Relaxed crystal structures

LaVOSe2 (C2/m), relaxed in r2SCAN:
{"group": "C2/m", "cell": {"a": 11.75, "b": 3.888, "c": 8.493, "beta": 90.05}, "sites": [["La", "4i", 0.2307, 0, 0.6966], ["V", "2a", 0, 0, 0], ["V", "2d", 0, 0.5, 0.5], ["O", "4i", 0.3366, 0, 0.443], ["Se", "4i", 0.0451, 0, 0.3006], ["Se", "4i", 0.3594, 0, 0.0354]]}

LiV3O6 (P21/c), relaxed in r2SCAN:
{"group": "P2_1/c", "cell": {"a": 7.363, "b": 4.738, "c": 5.382, "beta": 97.82}, "sites": [["Li", "2a", 0, 0, 0], ["V", "2b", 0.5, 0, 0], ["V", "4e", 0.1869, -0.0018, 0.6399], ["O", "4e", 0.0695, 0.3273, 0.8448], ["O", "4e", 0.4056, 0.314, 0.1775], ["O", "4e", 0.744, 0.3177, 0.5377]]}

LiV3O6 (R-3), relaxed in r2SCAN:
{"group": "R-3", "cell": {"a": 4.905, "c": 27.332}, "sites": [["Li", "6c", 0, 0, 0.0693], ["V", "6c", 0, 0, 0.1713], ["V", "6c", 0, 0, 0.3225], ["V", "6c", 0, 0, 0.4251], ["O", "18f", 0.3238, -0.0034, 0.1269], ["O", "18f", 0.6872, -0.0246, 0.3743]]}

LiV3O6 (C2), relaxed in r2SCAN:
{"group": "C2", "cell": {"a": 9.584, "b": 4.934, "c": 8.491, "beta": 108.13}, "sites": [["Li", "4c", 0.0779, 0, 0.1913], ["V", "4c", 0.1022, 0.4882, 0.708], ["V", "4c", 0.1498, 0.9707, 0.5446], ["V", "4c", 0.1508, 0.5205, 0.0482], ["O", "2a", 0, 0.7776, 0], ["O", "2b", 0, 0.3009, 0.5], ["O", "4c", 0.0024, 0.8287, 0.6479], ["O", "4c", 0.0028, 0.3585, 0.8406], ["O", "4c", 0.2364, 0.167, 0.7434], ["O", "4c", 0.2447, 0.6418, 0.5856], ["O", "4c", 0.2491, 0.6658, 0.9102]]}

LiV3O6 (Pnnm), relaxed in r2SCAN:
{"group": "Pnnm", "cell": {"a": 4.687, "b": 4.672, "c": 8.435}, "sites": [["Li", "2c", 0, 0.5, 0], ["V", "2a", 0, 0, 0], ["V", "4e", 0, 0, 0.3293], ["O", "4g", 0.3193, 0.2816, 0], ["O", "8h", 0.3226, 0.2731, 0.3359]]}

LiV3O6 (P-1), relaxed in r2SCAN:
{"group": "P-1", "cell": {"a": 5.448, "b": 5.468, "c": 7.207, "alpha": 69.72, "beta": 69.34, "gamma": 74.81}, "sites": [["Li", "1a", 0, 0, 0], ["Li", "1h", 0.5, 0.5, 0.5], ["V", "1f", 0.5, 0, 0.5], ["V", "1d", 0.5, 0, 0], ["V", "2i", 0.1756, 0.6441, 0.8316], ["V", "2i", 0.8495, 0.3172, 0.6761], ["O", "2i", 0.2754, 0.7455, 0.0357], ["O", "2i", 0.914, 0.4409, 0.3747], ["O", "2i", 0.6016, 0.12, 0.6899], ["O", "2i", 0.542, 0.6425, 0.6724], ["O", "2i", 0.8654, 0.9708, 0.3197], ["O", "2i", 0.1907, 0.2831, 1.0003]]}
